Relaxed crystal structures

FeVSbO6 (P42nm), relaxed in HSE06:
{"group": "P4_2nm", "cell": {"a": 4.562, "c": 9.1}, "sites": [["Fe", "2a", 0, 0, 0], ["V", "2a", 0, 0, 0.3314], ["Sb", "2a", 0, 0, 0.6641], ["O", "4c", 0.1909, 0.1909, 0.4936], ["O", "4c", 0.1949, 0.1949, 0.1678], ["O", "4c", 0.2046, 0.2046, 0.827]]}

CrTiSbO6 (P42nm), relaxed in HSE06:
{"group": "P4_2nm", "cell": {"a": 4.595, "c": 9.03}, "sites": [["Cr", "2a", 0, 0, 0], ["Ti", "2a", 0, 0, 0.3293], ["Sb", "2a", 0, 0, 0.6663], ["O", "4c", 0.1936, 0.1936, 0.4986], ["O", "4c", 0.1941, 0.1941, 0.1699], ["O", "4c", 0.1962, 0.1962, 0.8323]]}

CrZrSbO6 (P42nm), relaxed in HSE06:
{"group": "P4_2nm", "cell": {"a": 4.696, "c": 9.321}, "sites": [["Cr", "2a", 0, 0, 0], ["Zr", "2a", 0, 0, 0.3303], ["Sb", "2a", 0, 0, 0.6658], ["O", "4c", 0.1858, 0.1858, 0.8318], ["O", "4c", 0.1979, 0.1979, 0.5069], ["O", "4c", 0.2004, 0.2004, 0.1618]]}
